Relaxed structures from a DFT study of these cases:
- the sublimation Zn4(C2H7N2)4(Et)4(s) → Zn4(C2H7N2)4(Et)4(g) (C2H7N2 has SMILES CN(C)[NH-]); molecular crystal, 4 formula units per primitive cell
- the sublimation 1/4 Zn4(C2H7N2)4(Et)4(s) → ZnC4H12N2(g) (C2H7N2 has SMILES CN(C)[NH-]); molecular crystal, 4 formula units per primitive cell
- solid Zn4(C2H7N2)4(Et)4 (C2H7N2 has SMILES CN(C)[NH-]); molecular crystal, 4 formula units per primitive cell
- gaseous Zn4(C2H7N2)4(Et)4 (C2H7N2 has SMILES CN(C)[NH-]); 4 formula units per primitive cell
- gaseous ZnC4H12N2, the monomer of Zn4(C2H7N2)4(Et)4 (C2H7N2 has SMILES CN(C)[NH-]); 4 formula units per primitive cell

They can include metastable forms, forms that only their symmetry keeps from distorting, and reference structures, such as a clean host or a free molecule. Many lattices were held, and may come from another functional.

The crystal (ZnC4H12N2), relaxed in rev-vdW-DF2 with the lattice free:
{"group": "P2_1/c", "cell": {"a": 11.323, "b": 14.507, "c": 17.85, "beta": 117.03}, "sites": [["C", "4e", 0.0028, 0.6605, 0.3771], ["C", "4e", 0.0077, 0.2196, 0.8341], ["C", "4e", 0.0122, 0.1728, 0.9126], ["C", "4e", 0.0283, 0.1815, 0.5996], ["C", "4e", 0.1369, 0.5675, 0.0931], ["C", "4e", 0.2178, 0.0142, 0.4212], ["C", "4e", 0.2217, 0.5109, 0.5418], ["C", "4e", 0.2249, 0.029, 0.3381], ["C", "4e", 0.2356, 0.0035, 0.8265], ["C", "4e", 0.3275, 0.581, 0.3533], ["C", "4e", 0.3292, 0.5832, 0.6764], ["C", "4e", 0.3524, 0.1782, 0.195], ["C", "4e", 0.3695, 0.5427, 0.15], ["C", "4e", 0.3763, 0.2404, 0.7548], ["C", "4e", 0.3876, 0.226, 0.9847], ["C", "4e", 0.4636, 0.6815, 0.8984], ["H", "4e", 0.0072, 0.0971, 0.9034], ["H", "4e", 0.0198, 0.2049, 0.3418], ["H", "4e", 0.0212, 0.6177, 0.9321], ["H", "4e", 0.0361, 0.1768, 0.1906], ["H", "4e", 0.0542, 0.6148, 0.0581], ["H", "4e", 0.0686, 0.1712, 0.6683], ["H", "4e", 0.0741, 0.6038, 0.3925], ["H", "4e", 0.0801, 0.1394, 0.1106], ["H", "4e", 0.0854, 0.1943, 0.8177], ["H", "4e", 0.0889, 0.7077, 0.7216], ["H", "4e", 0.1098, 0.1858, 0.9671], ["H", "4e", 0.1108, 0.1976, 0.585], ["H", "4e", 0.1146, 0.0266, 0.4102], ["H", "4e", 0.115, 0.0005, 0.5624], ["H", "4e", 0.1299, 0.5166, 0.2983], ["H", "4e", 0.1357, 0.0091, 0.0513], ["H", "4e", 0.145, 0.7203, 0.852], ["H", "4e", 0.1475, 0.5603, 0.1577], ["H", "4e", 0.1578, 0.5188, 0.7888], ["H", "4e", 0.1911, 0.518, 0.4743], ["H", "4e", 0.1976, 0.0997, 0.3127], ["H", "4e", 0.2474, 0.0476, 0.7796], ["H", "4e", 0.2491, 0.5577, 0.6899], ["H", "4e", 0.2534, 0.0485, 0.8805], ["H", "4e", 0.2755, 0.1913, 0.1296], ["H", "4e", 0.2773, 0.0678, 0.467], ["H", "4e", 0.287, 0.2295, 0.764], ["H", "4e", 0.2937, 0.6943, 0.1874], ["H", "4e", 0.2976, 0.0442, 0.0668], ["H", "4e", 0.305, 0.6246, 0.2974], ["H", "4e", 0.3083, 0.2213, 0.466], ["H", "4e", 0.3204, 0.1165, 0.2172], ["H", "4e", 0.3257, 0.016, 0.345], ["H", "4e", 0.348, 0.0281, 0.625], ["H", "4e", 0.3627, 0.6527, 0.8661], ["H", "4e", 0.3687, 0.648, 0.7105], ["H", "4e", 0.3757, 0.189, 0.9279], ["H", "4e", 0.3776, 0.1771, 0.0285], ["H", "4e", 0.3798, 0.5429, 0.2147], ["H", "4e", 0.3874, 0.1759, 0.7252], ["H", "4e", 0.4102, 0.5317, 0.6982], ["H", "4e", 0.4315, 0.558, 0.375], ["H", "4e", 0.4431, 0.1579, 0.1904], ["H", "4e", 0.452, 0.5796, 0.5851], ["H", "4e", 0.4625, 0.122, 0.4477], ["H", "4e", 0.4631, 0.5662, 0.1518], ["H", "4e", 0.4643, 0.1241, 0.5851], ["H", "4e", 0.4792, 0.7293, 0.8559], ["N", "4e", 0.0689, 0.7422, 0.4286], ["N", "4e", 0.1835, 0.7325, 0.9161], ["N", "4e", 0.2598, 0.6038, 0.095], ["N", "4e", 0.2764, 0.5987, 0.585], ["N", "4e", 0.2847, 0.6979, 0.127], ["N", "4e", 0.3813, 0.6315, 0.5657], ["N", "4e", 0.4611, 0.6695, 0.0325], ["N", "4e", 0.48, 0.7312, 0.9745], ["Zn", "4e", 0.1345, 0.7109, 0.561], ["Zn", "4e", 0.276, 0.6096, 0.9754], ["Zn", "4e", 0.3246, 0.664, 0.4422], ["Zn", "4e", 0.4647, 0.747, 0.1325]]}

A free molecule (16 C, 48 H, 8 N and 4 Zn atoms), relaxed in rev-vdW-DF2:
76
pbc="F F F"
H 2.856 -0.706 4.123
H 3.283 -2.367 4.577
H 1.582 -1.879 4.479
H 2.941 2.21 -3.023
H 2.956 3.953 -3.341
H 1.508 3 -3.697
H -1.259 -4.203 -4.138
H -1.631 -4.137 -2.408
H 0.034 -3.909 -2.969
H -3.15 3.284 2.074
H -4.741 2.714 2.601
H -4.247 2.531 0.908
H 3.685 -0.113 -1.681
H 3.983 -0.6 0.026
H 3.112 0.931 -0.35
H 1.272 -2.723 -1.265
H 2.921 -2.73 -0.558
H 2.642 -2.09 -2.22
H -1.347 -1.204 2.908
H -0.607 -2.825 3.14
H -2.271 -2.671 2.468
H -0.284 -3.525 -0.428
H -1.59 -4.032 0.674
H 0.124 -4.112 1.22
H 2.211 2.065 3.096
H 2.796 2.82 1.57
H 2.831 1.036 1.774
H -0.864 3.006 1.445
H 0.658 3.955 1.487
H 0.09 3.082 2.958
H -1.981 2.547 -3.172
H -1.902 0.918 -3.941
H -0.439 1.634 -3.195
H -3.584 0.264 -0.772
H -3.685 0.096 -2.557
H -3.836 1.718 -1.788
H 2.266 -3.231 2.419
H 3.531 -2.066 2.074
H 1.204 4.304 -1.532
H 2.645 3.549 -0.866
H -0.671 -1.746 -4.129
H -2.318 -1.981 -3.563
H -4.048 0.316 2.165
H -2.943 1.062 3.308
H 1.393 -0.064 -2.377
H 0.178 0.714 2.886
H -1.854 2.564 -0.719
H -2.448 -1.802 0.247
C 2.565 -1.763 3.992
C 2.326 3.125 -2.967
C -1.02 -3.671 -3.199
C -3.883 2.467 1.949
C 3.269 -0.11 -0.654
C 2.219 -2.177 -1.199
C -1.26 -2.218 2.495
C -0.599 -3.538 0.62
C 2.269 1.952 1.994
C 0.155 3.047 1.851
C -1.53 1.535 -3.109
C -3.329 0.732 -1.733
C 2.517 -2.157 2.507
C 1.791 3.367 -1.547
C -1.261 -2.157 -3.287
C -3.264 1.093 2.249
N 1.982 -0.835 -0.631
N -0.687 -2.16 1.134
N 0.918 1.861 1.417
N -1.87 0.891 -1.831
N 0.991 -0.115 -1.421
N 0.249 0.646 1.853
N -1.36 1.654 -0.703
N -1.522 -1.338 0.269
Zn 1.229 -1.09 1.423
Zn 0.684 1.873 -0.821
Zn -0.856 -1.065 -1.663
Zn -1.724 0.592 1.073

A free molecule (16 C, 48 H, 8 N and 4 Zn atoms), relaxed in rev-vdW-DF2:
76
pbc="F F F"
H 3.504 -2.961 1.886
H 4.288 -2.505 3.41
H 4.383 -1.432 2.002
H -3.961 -2.527 0.215
H -4.707 -3.388 -1.143
H -4.534 -1.627 -1.196
H -4.353 3.462 2.183
H -3.575 1.907 2.521
H -4.279 2.212 0.929
H 4.39 0.566 -2.093
H 4.553 0.838 -3.834
H 3.646 -0.561 -3.236
H -2.296 -2.203 2.392
H -0.612 -2.666 2.827
H -1.165 -2.731 1.115
H -0.842 1.005 2.985
H -0.444 -0.471 3.927
H -2.137 -0.154 3.396
H 3.307 0.933 -0.077
H 3.753 1.218 1.64
H 3.412 2.607 0.544
H 0.45 2.434 2.61
H 1.891 3.385 2.165
H 2.065 1.943 3.228
H 2.008 -3.689 -0.592
H 0.26 -4.101 -0.724
H 0.877 -3.198 0.7
H 0.846 -1.331 -3.061
H 0.318 -3.04 -2.91
H 2.047 -2.597 -2.661
H -3.35 0.487 -1.373
H -3.231 1.174 -3.024
H -3.601 2.244 -1.622
H -0.098 2.971 -2.32
H -1.741 3.671 -2.125
H -1.349 2.66 -3.563
H 2.657 -0.581 3.686
H 1.79 -2.102 3.568
H -2.752 -2.739 -2.634
H -2.196 -3.663 -1.246
H -2.524 4.032 0.521
H -1.828 3.715 2.097
H 2.061 1.274 -4.019
H 2.796 2.4 -2.889
H -2.532 -0.248 1.029
H 2.536 -1.306 -0.711
H -0.929 0.335 -3.134
H 1.129 2.927 -0.094
C 3.709 -2.108 2.555
C -4.025 -2.556 -0.887
C -3.703 2.682 1.745
C 3.843 0.509 -3.052
C -1.238 -2.183 2.061
C -1.068 -0.058 3.12
C 3.131 1.566 0.802
C 1.517 2.362 2.371
C 0.976 -3.338 -0.383
C 0.997 -2.271 -2.514
C -3.027 1.364 -1.951
C -1.172 2.797 -2.476
C 2.413 -1.399 2.982
C -2.638 -2.689 -1.535
C -2.35 3.222 1.255
C 2.545 1.331 -3.025
N -0.798 -0.787 1.864
N 1.706 1.502 1.19
N 0.717 -2.068 -1.079
N -1.593 1.604 -1.726
N -1.533 -0.187 0.757
N 1.557 -1.006 -0.545
N -0.798 0.45 -2.113
N 0.861 1.944 0.09
Zn 1.357 -0.667 1.46
Zn -1.367 -1.226 -1.059
Zn -1.17 1.843 0.425
Zn 1.22 0.786 -1.626

A free molecule (4 C, 12 H, 2 N and 1 Zn atoms), relaxed in rev-vdW-DF2:
19
pbc="F F F"
H 2.055 0.419 0.782
H 1.206 -0.47 2.889
H -0.075 -1.726 2.767
H -0.414 -0.046 2.244
H 1.993 -2.499 -0.127
H 1.283 -3.152 1.384
H 2.657 -1.995 1.462
H -2.921 1.269 -1.243
H -2.956 2.438 -2.576
H -2.167 2.859 -1.045
H -0.446 2.259 -2.839
H -1.195 0.678 -3.033
Zn 0.177 0.753 -0.955
N 1.302 -0.036 0.244
N 0.76 -1.168 0.918
C 0.348 -0.836 2.276
C 1.725 -2.262 0.911
C -2.329 2.039 -1.761
C -1.003 1.476 -2.297

A free molecule (4 C, 12 H, 2 N and 1 Zn atoms), relaxed in rev-vdW-DF2:
19
pbc="F F F"
H -2.258 0.203 0.16
H -2.727 -2.293 0.644
H -1.253 -3.272 0.965
H -1.581 -2.659 -0.688
H -0.273 -0.017 2.269
H -0.538 -1.741 2.677
H -1.945 -0.652 2.423
H 2.207 2.924 -0.285
H 3.348 2.681 -1.622
H 3.041 1.372 -0.465
H 1.805 0.967 -2.666
H 0.977 2.511 -2.489
Zn -0.014 0.8 -0.97
N -1.335 -0.144 -0.14
N -0.872 -1.226 0.664
C -1.651 -2.427 0.383
C -0.91 -0.893 2.082
C 2.561 2.189 -1.025
C 1.418 1.677 -1.916
